Relaxed structures from a DFT study of these cases:
- an O vacancy with added H near the interface of amorphous SiO2 on amorphous InGaZnO4 (model 2)
- an O vacancy near the interface of amorphous SiO2 on amorphous InGaZnO4 (model 2)

They can include metastable forms and reference structures, such as a clean host or a free molecule. Learned potentials proposed many of the starting structures, and made any amorphous part.

A periodic cell (Ga20HIn20O149Si35Zn20, charge +3), relaxed in r2SCAN:
245
Lattice="11 0 0 0 11 0 0 0 26.7144" pbc="T T T"
In 8.376 5.63 0.047
In 10.979 8.922 0.012
O 6.981 1.3 0.089
O 3.504 9.019 0.173
O 7.339 3.763 0.561
Zn 10.781 3.482 0.726
O 6.739 6.798 0.709
O 9.616 10.466 0.794
Zn 5.815 0.041 0.885
O 6.714 9.361 0.909
Ga 2.531 10.451 1.144
Zn 2.692 7.505 1.23
O 9.787 7.804 1.351
Zn 2.452 2.457 1.739
O 3.991 6.188 1.673
O 4.18 0.06 1.825
O 1.385 9.179 1.871
Zn 10.501 0.567 2.142
O 1.127 3.982 2.129
O 9.127 5.281 2.062
O 9.86 2.429 2.178
In 8.455 9.196 2.19
O 1.494 0.844 2.325
Zn 10.782 6.456 2.264
In 5.768 6.609 2.54
In 8.043 3.412 2.648
O 1.545 6.779 2.899
O 3.629 3.254 2.966
In 2.86 5.154 3.132
O 7.493 7.654 3.409
O 8.997 10.847 3.395
O 6.708 2.054 3.452
Ga 4.595 10.293 3.511
O 6.888 5.084 3.624
Ga 1.588 8.503 3.625
In 0.158 3.231 3.845
Ga 8.578 6.047 3.762
O 3.482 8.828 3.765
O 6.408 10.238 3.77
Zn 4.902 2.409 4.063
Zn 1.923 0.634 4.245
O 4.526 6.274 4.367
O 10.144 6.764 4.373
O 3.846 0.646 4.537
Ga 7.429 0.698 4.475
O 9.345 4.021 4.458
O 0.802 9.92 4.746
O 1.651 4.567 5.066
Zn 6.951 8.69 5.079
Zn 9.967 10.704 5.072
O 0.56 1.603 5.234
Ga 5.88 5.217 5.271
Ga 3.835 7.723 5.381
O 1.839 7.643 5.492
O 4.736 3.746 5.595
O 8.809 1.212 5.715
O 8.569 9.454 5.911
In 0.28 6.069 5.984
O 5.089 9.081 5.95
O 6.701 6.807 6.101
O 6.258 1.061 6.219
Ga 2.998 3.853 6.195
In 9.1 3.27 6.431
O 7.159 4.295 6.36
Ga 1.316 9.187 6.407
In 4.381 0.162 6.545
O 2.877 2.032 6.684
O 3.991 6.779 7.005
Ga 1.077 1.842 7.104
O 9.591 5.371 7.101
Zn 6.155 2.855 7.238
O 2.651 10.041 7.247
Ga 7.805 5.861 7.293
Zn 7.833 0.577 7.394
O 10.948 3.198 7.471
Zn 5.623 7.785 7.479
O 10.931 8.736 7.538
Ga 9.04 8.917 7.574
O 2.792 4.325 7.95
O 8.044 2.426 8.135
O 1.011 6.25 8.096
O 8.244 7.468 8.319
Ga 2.95 6.157 8.369
O 4.512 0.611 8.611
Zn 3.34 2.509 8.698
O 8.376 10.254 8.684
Zn 0.106 4.609 8.806
O 1.408 1.224 8.862
O 5.361 3.18 8.962
O 7.189 5.342 9.024
O 5.442 8.749 9.048
Ga 0.622 7.888 9.138
In 3.61 9.753 9.17
H 0.832 10.6 9.348
O 2.486 7.89 9.474
Ga 8.534 2.855 9.848
O 4.194 5.954 9.782
Ga 8.709 6.291 9.812
Ga 5.639 4.775 9.867
O 0.434 9.907 9.945
O 9.871 1.644 10.195
O 9.459 4.527 10.169
O 10.284 7.338 10.214
Zn 9.55 10.758 10.165
In 5.263 1.467 10.422
Ga 0.66 2.013 10.37
In 6.882 8.938 10.474
O 3.5 2.591 10.671
O 0.99 3.856 10.669
O 7.276 2.221 11.089
O 3.436 10.593 11.052
Ga 3.722 7.11 11.201
O 7.853 7.14 11.206
O 6.002 10.712 11.317
Ga 2.685 3.926 11.563
O 8.602 9.772 11.554
O 5.857 4.793 11.704
In 1.55 10.189 11.776
Zn 10.521 4.664 11.93
O 5.313 7.947 11.91
O 0.904 1.18 11.992
O 2.961 5.679 12.191
In 9.608 7.989 12.304
O 2.676 8.282 12.259
In 7.457 0.422 12.577
Zn 6.882 3.447 12.659
O 10.77 6.335 12.768
In 6.681 6.404 12.818
In 4.333 9.703 12.813
Zn 1.462 7.017 13.157
O 0.265 9.14 13.22
O 2.564 3.397 13.317
O 6.082 1.948 13.507
O 8.063 4.764 13.497
O 10.317 3.511 13.586
O 8.983 0.755 13.8
In 0.909 2.12 13.835
O 2.406 10.514 13.801
O 8.149 7.58 13.85
O 5.656 10.565 14.141
In 3.426 5.019 14.251
O 5.227 6.202 14.383
Si 1.087 9.867 14.473
Si 9.147 4.135 14.571
Si 5.561 1.068 14.785
O 0.133 0.088 14.978
O 2.142 6.475 15.036
Si 9.485 0.018 15.124
O 4.076 1.507 15.241
O 8.905 9.534 15.285
O 8.277 3.046 15.392
Si 8.129 8.131 15.38
O 3.973 8.234 15.556
O 1.59 2.525 15.668
O 9.796 5.074 15.734
Si 5.243 7.224 15.688
O 1.365 8.866 15.688
O 6.549 8.136 15.771
Si 2.475 7.742 16.024
O 6.558 1.221 16.054
Si 3.091 2.409 16.144
O 3.833 3.966 16.143
O 9.149 0.815 16.471
Si 7.964 1.906 16.492
O 8.852 7.296 16.532
O 5.014 6.216 16.93
Si 9.353 5.869 17.091
Si 4.606 4.732 17.424
O 2.502 7.517 17.602
O 3.076 1.935 17.664
O 5.888 3.886 17.823
O 8.163 5.118 17.885
O 7.984 2.474 17.993
O 10.52 6.141 18.172
O 0.694 0.756 18.429
Si 7.361 3.864 18.508
O 3.602 4.792 18.658
Si 1.962 1.743 18.815
Si 2.536 7.895 19.185
O 1.345 3.154 19.296
O 9.825 9.751 19.28
O 2.948 9.43 19.46
Si 10.814 0.024 19.593
Si 10.819 6.516 19.732
O 1.095 7.497 19.772
O 2.858 1.051 19.976
O 3.617 7.014 19.98
O 7.316 3.868 20.113
Si 3.756 5.426 20.155
O 9.89 1.107 20.398
O 0.08 5.12 20.535
O 9.651 7.392 20.454
Si 2.525 10.574 20.537
Si 9.253 8.954 20.619
Si 1.218 3.968 20.688
O 0.927 10.485 20.657
O 5.209 5.221 20.762
O 2.614 4.72 21.044
O 7.661 9.015 20.985
Si 6.452 4.419 21.369
Si 9.363 0.544 21.83
O 0.961 2.846 21.837
O 9.784 9.932 21.866
O 7.74 0.503 21.953
O 3.162 10.456 21.994
Si 7.207 9.971 22.241
O 5.842 3.21 22.257
O 7.338 5.414 22.254
O 5.619 9.826 22.356
O 10.021 1.451 23.001
Si 4.368 10.572 23.032
Si 0.446 2.204 23.21
O 4.852 1.061 23.422
O 8.819 7.327 23.383
O 9.595 4.893 23.474
Si 8.244 5.808 23.519
Si 5.296 2.588 23.617
O 7.811 9.669 23.736
O 1.354 1.15 24.091
O 3.947 3.317 24.227
O 0.466 3.389 24.308
O 0.918 5.93 24.336
Si 8.861 8.606 24.366
O 3.858 9.882 24.406
Si 10.768 4.806 24.548
O 6.463 2.772 24.757
O 3.174 7.307 24.846
O 10.301 9.136 24.812
O 7.507 5.576 24.918
Si 2.043 6.305 25.428
Si 3.975 8.616 25.38
O 5.548 8.238 25.457
Si 1.174 1.247 25.703
Si 3.475 3.474 25.755
O 8.173 8.135 25.801
O 2.757 4.906 25.976
O 10.25 4.816 26.119
O 10.732 1.783 26.288
O 2.364 2.321 26.329
Si 6.384 2.805 26.372
O 1.482 10.805 26.374
Zn 8.94 0.947 26.536
Si 6.731 8.148 26.514
O 1.289 7.082 26.647
O 4.783 3.098 26.704

A periodic cell (Ga20HIn20O149Si35Zn20, charge +3), relaxed in r2SCAN:
245
Lattice="11 0 0 0 11 0 0 0 26.7144" pbc="T T T"
In 8.417 5.722 0.031
In 10.982 9.019 0.005
O 3.565 9.049 0.147
Zn 9.057 1.13 0.21
O 7.017 1.425 0.23
Zn 10.812 3.495 0.521
O 7.256 3.911 0.561
O 6.737 6.847 0.703
Zn 5.899 0.091 0.93
O 6.789 9.411 0.918
O 9.741 10.531 1.03
Ga 2.573 10.51 1.058
Zn 2.699 7.55 1.151
O 9.76 7.804 1.271
O 3.94 6.192 1.637
Zn 2.488 2.485 1.673
O 4.242 0.049 1.806
O 1.456 9.165 1.759
O 9.674 2.419 1.868
O 1.123 4.031 1.955
O 9.137 5.282 2.051
O 1.663 0.828 2.17
In 8.492 9.172 2.244
Zn 10.74 6.546 2.28
Zn 10.608 0.62 2.442
In 5.725 6.59 2.504
In 7.906 3.36 2.558
O 1.477 6.824 3.01
O 3.499 3.217 3.128
In 2.793 5.171 3.05
O 7.441 7.584 3.408
O 6.732 1.913 3.482
Ga 1.664 8.613 3.517
Ga 4.539 10.237 3.461
In 10.977 3.408 3.563
O 6.776 5.02 3.585
O 8.95 10.654 3.642
Ga 8.512 5.957 3.735
O 3.541 8.693 3.717
O 6.305 10.117 3.851
Zn 4.934 2.315 4.027
Zn 1.98 0.891 4.231
O 0.144 1.512 4.295
O 9.196 4.037 4.379
O 4.438 6.187 4.364
O 10.02 6.802 4.369
Ga 7.424 0.515 4.571
O 3.889 0.58 4.557
O 1.084 10.015 4.628
O 1.537 4.593 4.98
Zn 6.789 8.571 5.052
Zn 10.146 10.933 5.184
Ga 5.802 5.158 5.264
Ga 3.698 7.582 5.412
O 4.709 3.634 5.63
O 1.774 7.675 5.687
O 8.762 1.196 5.8
Ga 2.912 3.702 5.916
In 0.258 6.113 5.872
O 2.355 1.907 6.149
O 6.608 6.79 6.095
O 6.186 1.091 6.231
O 4.727 8.978 6.154
O 7.755 9.688 6.24
Ga 1.198 9.299 6.341
In 9.004 3.204 6.354
O 7.125 4.311 6.364
In 4.424 0.055 6.546
O 10.511 9.636 6.858
O 9.604 5.319 6.981
O 3.95 6.472 6.988
Zn 6.127 2.832 7.217
Ga 7.82 5.899 7.234
Zn 7.729 0.497 7.44
Ga 1.246 2.339 7.513
Zn 5.481 7.635 7.512
Ga 8.874 9.04 7.502
O 2.399 10.143 7.518
O 10.697 3.127 7.62
O 2.565 4 7.778
H 1.941 10.861 8.025
O 7.975 2.374 8.146
O 0.999 6.308 8.161
O 8.532 7.41 8.225
Ga 2.878 5.91 8.346
O 4.474 0.572 8.614
Zn 10.77 4.792 8.673
Zn 3.464 2.545 8.924
O 8.302 10.193 8.874
O 1.71 1.439 9.023
O 5.377 3.147 8.961
O 7.101 5.504 8.963
O 5.509 8.622 9.072
In 3.762 9.68 9.355
Ga 0.78 7.788 9.538
O 2.662 7.782 9.581
Ga 8.618 2.704 9.821
O 4.026 5.658 9.807
Ga 8.665 6.264 9.83
Ga 5.66 4.747 9.863
O 0.494 9.583 10.005
O 9.991 1.517 10.107
O 9.399 4.457 10.142
Zn 9.788 10.585 10.12
O 10.358 7.022 10.327
In 7.053 9.015 10.377
In 5.363 1.439 10.506
Ga 0.704 2.002 10.508
O 1.04 3.819 10.813
O 3.689 2.62 10.861
O 7.372 2.167 11.107
Ga 3.685 7.034 11.202
O 7.861 7.189 11.189
O 3.483 10.574 11.165
O 6.09 10.662 11.272
O 8.731 9.759 11.606
Ga 2.728 3.903 11.683
O 5.963 4.782 11.667
In 1.539 10.117 11.782
Zn 10.574 4.686 11.931
O 5.25 7.88 11.905
O 0.915 1.108 12.081
O 2.993 5.653 12.284
O 2.625 8.224 12.286
In 9.625 7.958 12.371
In 7.531 0.356 12.579
Zn 6.963 3.428 12.659
In 6.668 6.421 12.798
O 10.756 6.302 12.896
In 4.297 9.586 12.923
Zn 1.445 7.008 13.268
O 0.27 9.093 13.305
O 2.573 3.383 13.431
O 6.115 1.916 13.455
O 8.092 4.78 13.494
O 10.333 3.496 13.593
O 9.009 0.778 13.832
O 2.428 10.454 13.84
In 0.908 2.108 13.908
O 8.113 7.597 13.857
O 5.686 10.544 14.116
In 3.44 5.022 14.332
O 5.257 6.196 14.402
Si 1.101 9.845 14.523
Si 9.174 4.148 14.571
Si 5.594 1.056 14.75
O 0.153 0.08 15.012
Si 9.503 0.024 15.149
O 2.148 6.468 15.118
O 4.113 1.498 15.223
O 8.899 9.546 15.292
O 8.293 3.071 15.401
Si 8.122 8.144 15.389
O 3.986 8.234 15.534
O 1.62 2.475 15.739
O 9.837 5.083 15.729
Si 5.261 7.225 15.699
O 6.55 8.157 15.804
O 1.381 8.87 15.762
O 6.589 1.222 16.019
Si 2.502 7.753 16.074
Si 3.139 2.379 16.162
O 3.873 3.944 16.176
O 9.17 0.831 16.49
Si 7.98 1.919 16.491
O 8.861 7.296 16.518
O 5.017 6.222 16.936
Si 9.39 5.882 17.081
Si 4.625 4.739 17.452
O 2.588 7.544 17.647
O 3.154 1.901 17.682
O 5.915 3.922 17.87
O 8.216 5.118 17.884
O 7.981 2.477 17.994
O 10.562 6.19 18.145
O 0.732 0.762 18.415
Si 7.401 3.881 18.522
O 3.604 4.822 18.666
Si 1.999 1.75 18.805
O 1.384 3.176 19.247
Si 2.583 7.918 19.231
O 9.848 9.763 19.256
O 2.994 9.451 19.499
Si 10.836 0.036 19.572
Si 10.848 6.545 19.713
O 1.127 7.521 19.779
O 2.865 1.079 19.999
O 3.647 7.026 20.036
O 7.386 3.905 20.127
Si 3.772 5.433 20.173
O 9.905 1.12 20.362
O 9.674 7.412 20.435
O 0.099 5.135 20.489
Si 1.232 3.98 20.645
Si 9.268 8.973 20.598
O 0.937 10.492 20.643
Si 2.534 10.601 20.555
O 5.226 5.189 20.752
O 2.62 4.725 21.045
O 7.674 9.03 20.952
Si 6.503 4.454 21.372
Si 9.37 0.57 21.798
O 0.952 2.853 21.774
O 9.79 9.955 21.844
O 7.748 0.524 21.907
O 3.15 10.494 22.019
O 7.338 5.511 22.233
Si 7.211 9.995 22.199
O 5.948 3.237 22.28
O 5.618 9.864 22.291
O 10.024 1.484 22.961
Si 4.392 10.609 23.012
Si 0.447 2.238 23.162
O 4.886 1.095 23.396
O 9.617 4.953 23.38
O 8.869 7.385 23.378
Si 8.272 5.873 23.49
Si 5.349 2.612 23.615
O 7.789 9.69 23.702
O 1.387 1.195 24.012
O 0.477 3.445 24.237
O 4.002 3.367 24.192
O 0.948 5.988 24.261
Si 8.866 8.672 24.353
O 3.908 9.92 24.391
Si 10.787 4.87 24.458
O 6.48 2.764 24.791
O 3.214 7.339 24.824
O 10.284 9.242 24.819
O 7.557 5.612 24.894
Si 2.055 6.348 25.377
O 5.594 8.283 25.442
Si 4.02 8.649 25.353
Si 1.218 1.243 25.625
Si 3.483 3.509 25.704
O 8.191 8.17 25.786
O 2.751 4.934 25.919
O 10.258 4.894 26.026
O 10.8 1.796 26.207
O 2.401 2.331 26.252
O 1.533 10.787 26.256
Si 6.374 2.867 26.397
Si 6.76 8.204 26.517
O 1.294 7.115 26.596
O 4.762 3.151 26.705

A periodic cell (Ga20HIn20O149Si35Zn20, charge +1), relaxed in r2SCAN:
245
Lattice="11 0 0 0 11 0 0 0 26.7144" pbc="T T T"
In 8.401 5.771 0.083
In 10.992 9.016 0.053
Zn 9.039 1.146 0.242
O 7 1.438 0.183
O 3.522 9.04 0.159
O 7.256 3.933 0.54
Zn 10.752 3.506 0.581
O 6.716 6.893 0.752
O 6.789 9.464 0.917
Zn 5.893 0.155 0.981
O 9.748 10.527 0.989
Ga 2.551 10.498 1.111
Zn 2.662 7.549 1.234
O 9.733 7.791 1.291
Zn 2.392 2.516 1.698
O 3.954 6.233 1.692
O 4.237 0.016 1.819
O 9.591 2.416 1.833
O 1.436 9.156 1.82
O 1.054 4.055 1.987
O 9.084 5.303 2.09
O 1.634 0.83 2.17
Zn 10.711 6.537 2.334
In 8.483 9.204 2.258
Zn 10.579 0.674 2.442
In 7.884 3.413 2.576
In 5.719 6.649 2.593
O 3.547 3.295 2.962
O 1.479 6.809 2.974
In 2.827 5.204 3.155
O 6.605 1.985 3.387
O 7.467 7.621 3.471
Ga 4.575 10.237 3.489
O 8.932 10.805 3.513
O 6.745 5.047 3.639
Ga 1.605 8.578 3.633
In 0.007 3.508 3.683
O 3.51 8.744 3.738
Ga 8.486 5.962 3.811
O 6.372 10.154 3.8
Zn 4.814 2.373 4.033
Zn 1.925 0.803 4.265
O 0.164 1.583 4.285
Ga 7.371 0.643 4.43
O 9.15 4.038 4.403
O 4.425 6.229 4.415
O 10.051 6.727 4.406
O 3.859 0.608 4.508
O 0.929 9.99 4.649
O 1.513 4.566 5.047
Zn 10.077 0.008 5.136
Zn 6.958 8.665 5.167
Ga 5.715 5.109 5.317
Ga 3.708 7.702 5.427
O 4.545 3.623 5.624
O 1.742 7.742 5.582
O 8.643 1.278 5.668
In 0.282 6.163 5.982
O 5.035 8.989 5.969
O 8.457 9.526 6.091
Ga 2.742 3.599 6.152
O 6.627 6.708 6.156
O 6.189 0.919 6.252
O 2.375 1.777 6.34
In 9.055 3.172 6.398
O 7.05 4.176 6.367
In 4.303 0.065 6.524
Ga 1.104 9.403 6.487
O 3.913 6.663 7.012
O 10.974 10.9 6.972
O 9.574 5.244 7.09
Ga 7.772 5.722 7.23
Zn 7.858 0.303 7.303
Zn 6.156 2.649 7.251
O 2.697 9.867 7.284
Ga 0.886 1.438 7.442
O 10.878 2.97 7.458
Zn 5.477 7.706 7.477
Ga 9.54 9.004 7.497
O 2.687 4.157 7.913
O 8.023 2.24 8.138
O 0.981 6.209 8.098
O 8.463 7.416 8.168
H 7.673 7.956 8.329
Ga 2.898 6.007 8.366
O 4.436 0.632 8.601
Zn 0.02 4.513 8.643
O 8.439 10.028 8.735
Zn 3.301 2.534 8.857
O 5.386 3.137 8.954
O 7.148 5.435 8.994
O 5.487 8.732 9.031
O 1.667 1.402 9.114
Ga 0.613 7.87 9.236
In 3.572 9.721 9.187
O 2.531 7.763 9.559
Ga 8.593 2.663 9.812
O 4.146 5.815 9.785
Ga 8.716 6.133 9.841
Ga 5.642 4.721 9.859
O 9.445 4.366 10.138
O 0.394 9.557 10.122
Zn 9.725 10.573 10.084
O 9.948 1.492 10.194
O 10.323 7.018 10.228
In 5.301 1.426 10.396
Ga 0.681 1.987 10.527
In 6.894 8.977 10.511
O 3.681 2.67 10.821
O 1.021 3.823 10.803
O 7.33 2.162 11.103
O 3.451 10.558 11.068
Ga 3.675 7.097 11.15
O 7.873 7.135 11.151
O 6.019 10.709 11.357
O 8.633 9.756 11.592
Ga 2.717 3.921 11.653
O 5.949 4.786 11.678
In 1.538 10.125 11.755
Zn 10.578 4.681 11.912
O 5.309 7.924 11.869
O 0.915 1.121 12.116
O 2.993 5.682 12.235
In 9.655 7.97 12.244
O 2.702 8.26 12.314
In 7.551 0.432 12.537
Zn 6.922 3.429 12.644
O 10.769 6.319 12.837
In 6.694 6.419 12.782
In 4.335 9.685 12.825
Zn 1.451 7.05 13.203
O 0.289 9.079 13.31
O 2.571 3.42 13.419
O 6.16 1.923 13.522
O 8.072 4.765 13.521
O 10.332 3.501 13.602
O 9.01 0.775 13.841
O 8.163 7.597 13.816
O 2.435 10.494 13.818
In 0.924 2.123 13.906
O 5.643 10.541 14.173
In 3.445 5.07 14.277
O 5.263 6.223 14.387
Si 1.123 9.863 14.502
Si 9.166 4.133 14.575
Si 5.602 1.05 14.783
O 0.164 0.085 15.012
Si 9.517 0.019 15.146
O 2.156 6.503 15.09
O 4.126 1.538 15.243
Si 8.157 8.135 15.346
O 8.931 9.538 15.304
O 8.299 3.058 15.425
O 4.013 8.246 15.581
O 1.621 2.505 15.743
O 9.839 5.06 15.742
Si 5.285 7.241 15.688
O 6.586 8.156 15.769
O 1.42 8.913 15.764
O 6.587 1.204 16.07
Si 2.515 7.772 16.059
Si 3.144 2.425 16.156
O 3.872 3.99 16.161
O 9.178 0.817 16.498
Si 7.986 1.902 16.506
O 8.869 7.282 16.498
O 5.075 6.232 16.936
Si 9.388 5.875 17.078
Si 4.643 4.758 17.434
O 2.568 7.529 17.636
O 3.157 1.953 17.684
O 5.915 3.911 17.863
O 8.213 5.118 17.893
O 7.993 2.473 18.01
O 10.55 6.189 18.155
O 0.742 0.782 18.418
Si 7.399 3.876 18.523
O 3.625 4.847 18.655
Si 2.009 1.773 18.804
Si 2.576 7.926 19.21
O 1.388 3.19 19.266
O 9.86 9.777 19.264
O 2.988 9.463 19.47
Si 10.848 0.053 19.575
Si 10.848 6.554 19.717
O 1.125 7.534 19.776
O 2.884 1.087 19.986
O 3.645 7.048 20.025
O 7.371 3.905 20.13
Si 3.784 5.455 20.161
O 9.918 1.137 20.364
O 9.68 7.428 20.442
O 0.11 5.15 20.503
Si 2.552 10.609 20.543
Si 9.281 8.991 20.611
O 0.954 10.51 20.642
Si 1.243 3.995 20.664
O 5.24 5.229 20.745
O 2.637 4.744 21.038
O 7.689 9.05 20.971
Si 6.489 4.453 21.378
Si 9.385 0.59 21.805
O 0.972 2.87 21.795
O 9.813 9.978 21.845
O 7.762 0.54 21.907
O 3.183 10.485 21.996
Si 7.232 10.012 22.228
O 5.89 3.235 22.254
O 7.331 5.482 22.262
O 5.641 9.871 22.322
O 10.032 1.512 22.959
Si 4.397 10.607 23.03
Si 0.456 2.26 23.189
O 4.877 1.1 23.4
O 9.613 4.98 23.404
O 8.814 7.4 23.377
Si 8.255 5.877 23.523
Si 5.322 2.625 23.617
O 7.83 9.728 23.719
O 1.383 1.21 24.032
O 3.972 3.37 24.187
O 0.469 3.472 24.246
O 0.939 6.002 24.285
Si 8.864 8.666 24.385
O 3.89 9.914 24.39
Si 10.775 4.891 24.497
O 6.474 2.802 24.761
O 3.208 7.346 24.817
O 10.304 9.174 24.838
O 7.549 5.627 24.927
Si 2.053 6.365 25.399
Si 3.997 8.654 25.38
O 5.577 8.306 25.463
Si 1.216 1.253 25.657
Si 3.475 3.519 25.715
O 8.161 8.179 25.799
O 2.755 4.95 25.923
O 10.234 4.91 26.051
O 10.797 1.818 26.21
O 2.394 2.349 26.254
O 1.54 10.797 26.274
Si 6.378 2.893 26.379
O 1.296 7.131 26.61
Si 6.736 8.237 26.552
O 4.771 3.168 26.676

A periodic cell (Ga20HIn20O149Si35Zn20, charge +1), relaxed in r2SCAN:
245
Lattice="11 0 0 0 11 0 0 0 26.7144" pbc="T T T"
In 8.405 5.766 0.079
In 0.004 9.005 0.058
O 7.011 1.424 0.187
O 3.525 9.033 0.159
Zn 9.053 1.133 0.255
O 7.268 3.919 0.531
Zn 10.759 3.495 0.585
O 6.715 6.883 0.75
O 6.799 9.455 0.922
Zn 5.903 0.146 0.992
O 9.759 10.513 1.006
Ga 2.558 10.486 1.12
Zn 2.671 7.54 1.239
O 9.746 7.775 1.284
Zn 2.402 2.501 1.705
O 3.961 6.226 1.698
O 1.453 9.139 1.833
O 4.246 10.997 1.828
O 9.606 2.399 1.851
O 1.061 4.035 1.992
O 9.086 5.295 2.082
O 1.64 0.816 2.182
Zn 10.722 6.52 2.329
In 8.496 9.184 2.259
Zn 10.579 0.644 2.477
In 7.891 3.41 2.567
In 5.726 6.641 2.598
O 3.57 3.285 2.951
O 1.485 6.79 2.991
In 2.841 5.189 3.161
O 6.621 1.974 3.382
O 7.475 7.616 3.464
Ga 4.582 10.225 3.503
O 8.943 10.769 3.54
O 6.755 5.039 3.637
Ga 1.621 8.553 3.648
In 0.012 3.457 3.678
Ga 8.492 5.954 3.809
O 3.52 8.732 3.767
O 6.38 10.15 3.817
Zn 4.83 2.365 4.032
Zn 1.928 0.77 4.266
O 0.165 1.542 4.315
Ga 7.383 0.639 4.43
O 9.161 4.03 4.386
O 4.435 6.222 4.424
O 10.056 6.732 4.388
O 3.865 0.602 4.511
O 0.928 9.957 4.663
O 1.535 4.535 5.029
Zn 6.972 8.655 5.169
Zn 10.056 10.934 5.192
Ga 5.739 5.118 5.328
Ga 3.738 7.692 5.463
O 4.569 3.616 5.618
O 1.755 7.721 5.613
O 8.65 1.268 5.677
In 0.293 6.121 5.936
O 5.054 8.993 5.992
Ga 2.769 3.585 6.142
O 6.665 6.717 6.122
O 8.471 9.503 6.129
O 6.191 0.944 6.267
O 2.397 1.766 6.347
In 9.022 3.193 6.38
O 7.053 4.211 6.4
In 4.317 0.064 6.527
Ga 1.126 9.391 6.502
O 9.581 5.245 7.046
O 3.974 6.654 7.037
O 10.998 10.864 6.999
Zn 7.856 0.348 7.312
Zn 6.143 2.688 7.269
Ga 7.784 5.786 7.295
O 2.708 9.883 7.294
Ga 0.871 1.444 7.383
O 10.873 2.968 7.402
Zn 5.59 7.706 7.487
Ga 9.295 8.845 7.635
O 2.712 4.119 7.905
O 8.027 2.276 8.146
O 0.992 6.139 8.053
Ga 2.909 5.976 8.344
O 8.346 7.377 8.286
O 4.417 0.634 8.604
Zn 10.957 4.512 8.581
Zn 3.284 2.475 8.839
O 8.382 10.099 8.796
O 5.359 3.13 8.978
Ga 0.582 7.857 8.994
O 1.587 1.33 9.107
O 7.186 5.315 9.053
O 5.447 8.689 9.057
In 3.612 9.685 9.183
H 0.908 10.613 9.395
O 2.466 7.792 9.503
Ga 8.556 2.799 9.811
O 4.102 5.794 9.8
Ga 8.748 6.268 9.805
Ga 5.633 4.724 9.873
O 0.489 9.922 9.962
O 9.503 4.485 10.11
Zn 9.63 10.752 10.137
O 9.928 1.638 10.216
O 10.359 7.275 10.235
In 7.036 8.997 10.306
In 5.298 1.424 10.4
Ga 0.684 2.049 10.537
O 3.618 2.61 10.812
O 1.047 3.852 10.827
O 7.321 2.208 11.1
Ga 3.652 7.098 11.132
O 3.477 10.572 11.058
O 7.884 7.177 11.171
O 6.074 10.673 11.276
O 8.691 9.796 11.581
Ga 2.752 3.932 11.651
O 5.878 4.792 11.71
In 1.586 10.178 11.805
Zn 10.582 4.707 11.9
O 5.268 7.892 11.867
O 0.906 1.151 12.117
O 2.971 5.701 12.246
In 9.636 7.994 12.289
O 2.661 8.283 12.259
In 7.521 0.424 12.535
Zn 6.907 3.452 12.649
O 10.754 6.336 12.835
In 6.67 6.448 12.758
In 4.39 9.654 12.77
Zn 1.458 7.031 13.163
O 0.287 9.131 13.272
O 2.614 3.422 13.42
O 6.134 1.933 13.499
O 8.066 4.787 13.505
O 10.329 3.524 13.594
O 8.988 0.774 13.832
O 8.136 7.617 13.834
O 2.453 10.487 13.833
In 0.929 2.166 13.901
O 5.665 10.551 14.129
In 3.47 5.081 14.276
O 5.274 6.238 14.403
Si 1.12 9.875 14.5
Si 9.157 4.154 14.562
Si 5.596 1.055 14.764
O 0.161 0.099 15.004
Si 9.514 0.03 15.136
O 2.158 6.505 15.068
O 4.122 1.525 15.243
O 8.936 9.546 15.31
O 8.289 3.074 15.407
Si 8.143 8.151 15.365
O 4.002 8.254 15.588
O 1.623 2.517 15.742
O 9.826 5.076 15.735
Si 5.28 7.255 15.704
O 1.393 8.9 15.745
O 6.575 8.18 15.801
O 6.589 1.208 16.045
Si 2.501 7.769 16.046
Si 3.147 2.426 16.153
O 3.878 3.988 16.16
O 9.18 0.836 16.484
Si 7.983 1.915 16.487
O 8.862 7.295 16.51
O 5.064 6.24 16.947
Si 9.381 5.883 17.078
Si 4.64 4.76 17.436
O 2.543 7.522 17.624
O 3.155 1.951 17.679
O 5.913 3.914 17.861
O 8.207 5.123 17.893
O 7.989 2.478 17.995
O 10.547 6.184 18.156
O 0.742 0.779 18.418
Si 7.396 3.878 18.519
O 3.622 4.835 18.658
Si 2.01 1.767 18.803
Si 2.57 7.918 19.198
O 1.39 3.183 19.27
O 9.863 9.772 19.265
O 2.981 9.456 19.455
Si 10.85 0.049 19.576
Si 10.847 6.545 19.718
O 1.126 7.523 19.779
O 2.888 1.078 19.98
O 3.648 7.044 20.008
O 7.368 3.899 20.126
Si 3.784 5.452 20.161
O 9.919 1.132 20.366
O 9.681 7.421 20.443
O 0.107 5.141 20.503
Si 2.554 10.599 20.534
Si 9.285 8.985 20.612
O 0.957 10.505 20.641
Si 1.245 3.989 20.667
O 5.239 5.227 20.749
O 2.635 4.746 21.039
O 7.693 9.044 20.974
Si 6.49 4.449 21.378
Si 9.389 0.583 21.808
O 0.979 2.864 21.8
O 9.818 9.971 21.846
O 7.766 0.532 21.913
O 3.192 10.466 21.984
Si 7.238 10.004 22.234
O 5.892 3.231 22.255
O 7.341 5.474 22.258
O 5.648 9.857 22.331
O 10.039 1.503 22.961
Si 4.398 10.594 23.026
Si 0.463 2.25 23.194
O 4.873 1.091 23.388
O 9.624 4.973 23.406
O 8.823 7.391 23.379
Si 8.263 5.868 23.521
Si 5.325 2.613 23.615
O 7.839 9.719 23.724
O 1.388 1.198 24.038
O 3.977 3.359 24.191
O 0.476 3.461 24.251
O 0.949 5.991 24.291
Si 8.871 8.656 24.389
O 3.884 9.904 24.386
Si 10.783 4.881 24.501
O 6.479 2.779 24.759
O 3.22 7.333 24.823
O 10.309 9.165 24.846
O 7.555 5.615 24.923
Si 2.064 6.351 25.406
Si 4.002 8.647 25.38
O 5.584 8.312 25.464
Si 1.22 1.242 25.663
Si 3.483 3.505 25.72
O 8.165 8.166 25.801
O 2.764 4.937 25.929
O 10.24 4.898 26.053
O 10.801 1.807 26.214
O 2.402 2.335 26.259
O 1.542 10.786 26.284
Si 6.388 2.876 26.376
O 1.307 7.119 26.616
Si 6.741 8.23 26.555
O 4.781 3.151 26.676
